Relaxed surfaces of TiSbCo (F-43m)

Miller indices refer to the conventional cell with roughly a = 5.8 Å. A slab's termination, or an adsorbate's site, needn't be the most stable one. Unless it was free, the lattice is the bulk crystal's, which may come from another functional.

A (110) slab (4 Co, 4 Sb and 4 Ti atoms), relaxed in RPBE:
12
Lattice="4.198 0 0 0 5.9368 0 0 0 20.997" pbc="T T F"
Sb 0 3.064 7.128
Ti 0 0.056 7.539
Co 2.099 1.487 7.55
Ti 2.099 2.892 9.347
Co 0 4.448 9.399
Sb 2.099 5.864 9.539
Sb 0 2.896 11.458
Co 2.099 1.479 11.598
Ti 0 5.86 11.65
Co 0 4.455 13.447
Ti 2.099 3.025 13.458
Sb 2.099 0.096 13.869

A (110) slab with H added as an adsorbate (8 Co, 1 H, 8 Sb and 8 Ti atoms, net moment 1 μB), relaxed in RPBE with the first 12 atoms held:
25
Lattice="4.198 5.9368 0 -4.198 5.9368 0 0 0 20.997" pbc="T T F"
Sb 0 3.064 5.878
Sb 0 9.001 5.878
Ti 0 0.056 6.289
Ti 0 5.993 6.289
Co -2.099 7.423 6.3
Co 2.099 7.423 6.3
Co 0 4.448 8.149
Ti -2.099 8.828 8.097
Ti 2.099 8.828 8.097
Co 0 10.385 8.149
Sb -2.099 5.864 8.289
Sb 2.099 5.864 8.289
Sb 0 2.915 10.186
Sb 0 8.831 10.241
Ti 0 5.897 10.37
Co -2.107 7.402 10.351
Co 2.107 7.402 10.352
Ti 0 11.788 10.402
Co 0.001 10.368 12.222
Ti -2.051 2.953 12.268
Ti 2.049 2.955 12.266
Co -0.003 4.358 12.324
Sb -2.081 5.95 12.563
Sb 2.082 5.951 12.565
H 0.03 3.009 13.206

A (110) slab with H added as an adsorbate (8 Co, 1 H, 8 Sb and 8 Ti atoms, net moment 1 μB), relaxed in RPBE with the first 12 atoms held:
25
Lattice="4.198 5.9368 0 -4.198 5.9368 0 0 0 20.997" pbc="T T F"
Sb 0 3.064 5.878
Sb 0 9.001 5.878
Ti 0 0.056 6.289
Ti 0 5.993 6.289
Co -2.099 7.423 6.3
Co 2.099 7.423 6.3
Co 0 4.448 8.149
Ti -2.099 8.828 8.097
Ti 2.099 8.828 8.097
Co 0 10.385 8.149
Sb -2.099 5.864 8.289
Sb 2.099 5.864 8.289
Sb -0.001 2.905 10.218
Sb 0.001 8.842 10.218
Ti 0.022 5.881 10.383
Co -2.099 7.393 10.359
Co 2.099 7.404 10.362
Ti -0.022 11.818 10.383
Ti 2.1 3.046 12.24
Co 0.001 4.448 12.215
Co -0.002 10.384 12.215
Ti 2.099 8.849 12.26
Sb -2.099 5.878 12.457
Sb 2.099 5.988 12.644
H -2.098 7.607 13.572
